Relaxed surfaces of NSc6O5 (P-3m1)

Miller indices refer to the conventional cell with roughly a = 3.1 Å, c = 15.3 Å. A slab's termination, or an adsorbate's site, needn't be the most stable one. Unless it was free, the lattice is the bulk crystal's, which may come from another functional.

A (01-14) slab (5 N, 25 O and 30 Sc atoms), relaxed in r2SCAN:
60
Lattice="3.1509 0 0 0 18.8861 0 0 0 23.8707" pbc="T T F"
O 1.575 1.557 7.382
O 1.575 4.736 7.433
O 1.575 7.859 7.362
O 1.575 10.98 7.433
N 1.575 14.15 7.438
Sc 0 0.052 7.545
Sc 0 12.641 7.535
Sc 0 15.682 7.537
O 1.575 17.38 7.473
Sc 0 3.136 7.579
Sc 0 6.305 7.578
Sc 0 9.403 7.586
Sc 1.575 1.617 9.636
Sc 1.575 7.858 9.634
O 0 0.021 9.702
Sc 1.575 4.717 9.658
Sc 1.575 10.982 9.667
O 0 12.562 9.703
Sc 1.575 14.203 9.668
N 0 15.738 9.687
Sc 1.575 17.265 9.731
O 0 3.174 9.796
O 0 6.276 9.769
O 0 9.439 9.751
O 1.575 1.612 11.911
O 1.575 4.722 11.936
Sc 0 6.29 11.95
O 1.575 7.866 11.935
Sc 0 9.442 11.921
O 1.575 11.01 11.935
Sc 0 12.557 11.904
Sc 0 15.777 11.894
N 1.575 17.309 11.935
Sc 0 3.175 11.967
O 1.575 14.12 11.959
Sc 0 18.842 11.977
O 0 6.293 14.12
O 0 9.456 14.102
O 0 12.558 14.074
Sc 1.575 17.353 14.14
Sc 1.575 1.529 14.202
O 0 3.17 14.168
Sc 1.575 4.75 14.204
Sc 1.575 7.875 14.237
Sc 1.575 11.015 14.213
Sc 1.575 14.115 14.235
O 0 15.711 14.168
N 0 18.881 14.184
Sc 0 0.05 16.334
Sc 0 3.091 16.336
Sc 0 6.329 16.285
Sc 0 9.427 16.293
Sc 0 12.596 16.292
Sc 0 15.68 16.326
N 1.575 1.582 16.433
O 1.575 4.752 16.437
O 1.575 10.996 16.438
O 1.575 17.238 16.398
O 1.575 7.873 16.508
O 1.575 14.175 16.489

A (0001) slab (1 N, 5 O and 6 Sc atoms), relaxed in r2SCAN with the first 4 atoms held:
12
Lattice="3.1509 0 0 -1.5754 2.7287 0 0 0 29.0431" pbc="T T F"
Sc 0 0 12.551
O 0 1.819 13.844
Sc 1.575 0.91 15.222
N 0 0 16.452
Sc 1.575 0.91 7.396
O 0 0 8.796
Sc 0 1.819 9.976
O 1.575 0.91 11.275
Sc 0 1.819 17.675
O 1.575 0.91 19.045
Sc 0 0 20.48
O 0 1.819 21.253

A (01-13) slab (5 N, 25 O and 30 Sc atoms), relaxed in r2SCAN with the first 22 atoms held:
60
Lattice="3.1509 0 0 -1.5754 17.4517 0 0 0 26.7417" pbc="T T F"
N 1.575 1.28 11.261
Sc 0 2.793 11.487
O 1.575 4.437 11.644
Sc 0 6.005 11.841
O 1.575 7.527 12.062
Sc 0 9.075 12.27
O 1.575 10.646 12.465
Sc 0 12.217 12.661
O 1.575 13.764 12.869
Sc 0 15.286 13.09
O 1.575 16.855 13.287
Sc 1.575 1.047 13.444
N 0 2.56 13.67
Sc 1.575 4.073 13.897
O 0 5.717 14.054
Sc 1.575 7.285 14.25
O 0 8.807 14.472
Sc 1.575 10.355 14.68
O 0 11.926 14.875
Sc 1.575 13.496 15.071
O 0 15.044 15.279
Sc 1.575 16.566 15.5
Sc 0 6.735 7.539
O 1.575 8.274 7.55
Sc 0 9.718 7.983
O 1.575 11.275 7.976
Sc 0 12.765 8.371
O 1.575 14.33 8.433
Sc 0 15.937 8.731
N 1.575 17.423 8.835
Sc 1.575 1.473 9.113
O 0 3.127 9.271
Sc 1.575 4.641 9.304
O 0 6.193 9.707
Sc 1.575 7.801 9.786
O 0 9.39 10.126
Sc 1.575 10.976 10.223
O 0 12.505 10.509
Sc 1.575 14.022 10.649
O 0 15.587 10.881
Sc 1.575 17.215 11.057
O 1.575 0.693 15.688
Sc 0 2.324 15.848
N 1.575 3.827 16.092
Sc 0 5.343 16.275
O 1.575 6.962 16.505
Sc 0 8.537 16.612
O 1.575 10.09 16.948
Sc 0 11.711 17.174
O 1.575 13.237 17.288
Sc 0 14.818 17.405
Sc 1.575 0.406 17.816
O 1.575 16.341 17.769
O 0 1.919 18.084
Sc 1.575 3.584 18.219
N 0 5.103 18.501
Sc 1.575 6.557 18.651
O 0 8.201 18.76
Sc 1.575 9.762 19.093
O 0 10.988 19.121

A (01-12) slab (4 N, 20 O and 24 Sc atoms), relaxed in r2SCAN:
48
Lattice="3.1509 0 0 0 16.3503 0 0 0 26.0438" pbc="T T F"
O 0 10.669 7.671
Sc 1.575 11.845 7.987
O 0 13.389 8.347
Sc 0 6.785 8.797
Sc 1.575 14.914 8.858
O 1.575 8.269 9.101
N 0 0.005 9.162
Sc 0 9.669 9.522
Sc 1.575 1.446 9.65
O 0 3.03 10.04
O 1.575 11.224 10
Sc 1.575 4.52 10.286
Sc 0 12.729 10.536
O 0 5.984 10.911
O 1.575 14.252 10.889
Sc 1.575 7.543 11.199
Sc 0 15.803 11.338
N 1.575 0.929 11.717
O 0 9.097 11.749
Sc 0 2.381 12.19
Sc 1.575 10.643 12.157
O 1.575 3.988 12.513
O 0 12.096 12.691
Sc 0 5.47 13.03
Sc 1.575 13.613 13.014
O 1.575 6.987 13.353
O 0 15.094 13.531
Sc 1.575 0.351 13.854
Sc 0 8.439 13.887
N 0 1.804 14.327
O 1.575 9.985 14.295
Sc 1.575 3.28 14.706
Sc 0 11.54 14.845
O 1.575 13.099 15.133
O 0 4.831 15.154
Sc 1.575 6.354 15.507
Sc 0 14.563 15.758
O 0 7.859 16.044
O 1.575 16.053 16.004
Sc 0 1.286 16.394
Sc 1.575 9.414 16.522
N 1.575 2.728 16.882
O 0 10.814 16.943
Sc 0 4.169 17.185
Sc 1.575 12.298 17.247
O 1.575 5.694 17.697
Sc 0 7.238 18.057
O 1.575 8.414 18.373

A (01-13) slab (10 N, 50 O and 60 Sc atoms), relaxed in r2SCAN:
120
Lattice="6.3017 0 0 -1.5754 17.4517 0 0 0 26.9495" pbc="T T F"
O 0 7.209 7.576
Sc 1.567 8.452 7.687
Sc 4.736 8.451 7.687
O -0.001 10.047 7.877
O 3.151 10.042 7.899
Sc 1.579 11.553 8.132
Sc 4.722 11.555 8.128
O 0.001 13.066 8.323
O 3.149 13.07 8.316
Sc 1.575 14.686 8.531
Sc 4.726 14.685 8.528
N 0 16.167 8.644
N 3.15 16.168 8.644
Sc 0 0.22 8.923
Sc 3.151 0.224 8.924
O 1.575 1.886 9.028
O 4.726 1.886 9.027
Sc -0.001 3.381 9.327
Sc 3.151 3.401 9.323
O 1.556 4.896 9.395
O 4.745 4.897 9.392
Sc -0.002 6.444 9.512
Sc 3.152 6.452 9.607
O 1.547 8.098 9.788
O 4.755 8.106 9.789
Sc 3.147 9.646 10.095
Sc 0.004 9.695 10.096
O 1.587 11.243 10.216
O 4.716 11.232 10.209
Sc -0.005 12.753 10.533
Sc 3.156 12.75 10.531
O 1.577 14.322 10.666
O 4.725 14.329 10.661
Sc 0 15.941 10.873
Sc 3.151 15.943 10.872
N 0 0.006 11.057
N 3.151 0.003 11.06
Sc 1.578 1.509 11.288
Sc 4.724 1.51 11.288
O 3.15 3.142 11.452
O 0.001 3.156 11.45
Sc 1.593 4.733 11.615
Sc 4.709 4.731 11.614
O 0.001 6.255 11.828
O 3.15 6.257 11.887
Sc 1.591 7.809 11.977
Sc 4.711 7.805 11.977
O -0.002 9.333 12.33
O 3.154 9.356 12.342
Sc 1.574 10.934 12.405
Sc 4.729 10.944 12.405
O 0.008 12.484 12.775
O 3.143 12.485 12.776
Sc 1.574 14.029 12.879
Sc 4.728 14.024 12.865
O 0.002 15.574 13.118
O 3.149 15.571 13.117
Sc 1.576 17.221 13.25
Sc 4.726 17.217 13.248
N 1.575 1.28 13.475
N 4.726 1.28 13.475
Sc -0.001 2.791 13.7
Sc 3.151 2.795 13.701
O 1.573 4.437 13.832
O 4.729 4.44 13.832
Sc 0.002 5.983 14.07
Sc 3.149 5.988 14.085
O 1.567 7.527 14.174
O 4.734 7.527 14.174
Sc 0.002 9.078 14.545
Sc 3.148 9.067 14.545
O 1.578 10.679 14.619
O 4.724 10.656 14.607
Sc -0.015 12.203 14.972
Sc 3.166 12.207 14.973
O 1.574 13.757 15.122
O 4.727 13.755 15.062
Sc -0.017 15.279 15.335
Sc 3.168 15.28 15.336
O 1.574 16.856 15.499
O 4.727 16.869 15.497
Sc 1.573 1.051 15.661
Sc 4.729 1.05 15.662
N 0 2.557 15.89
N 3.151 2.554 15.892
Sc 1.575 4.071 16.077
Sc 4.727 4.069 16.077
O -0.001 5.69 16.284
O 3.152 5.683 16.288
Sc 1.58 7.259 16.416
Sc 4.721 7.261 16.418
O -0.012 8.769 16.733
O 3.162 8.779 16.74
Sc 1.571 10.317 16.854
Sc 4.73 10.366 16.854
O 0.028 11.913 17.161
O 3.123 11.906 17.161
Sc 4.725 13.559 17.343
Sc 1.577 13.567 17.438
O 0.019 15.116 17.554
O 3.132 15.115 17.557
Sc 1.576 16.631 17.623
Sc 4.726 16.611 17.627
O 1.576 0.674 17.922
O 4.726 0.674 17.923
Sc 0 2.336 18.025
Sc 3.151 2.34 18.027
N 1.575 3.845 18.305
N 4.727 3.844 18.306
Sc 0 5.325 18.419
Sc 3.151 5.327 18.421
O 1.575 6.946 18.627
O 4.728 6.941 18.634
Sc -0.004 8.459 18.818
Sc 3.155 8.457 18.822
O 1.576 9.965 19.073
O 4.726 9.97 19.051
Sc 0.009 11.56 19.262
Sc 3.141 11.561 19.263
O 1.575 12.803 19.374
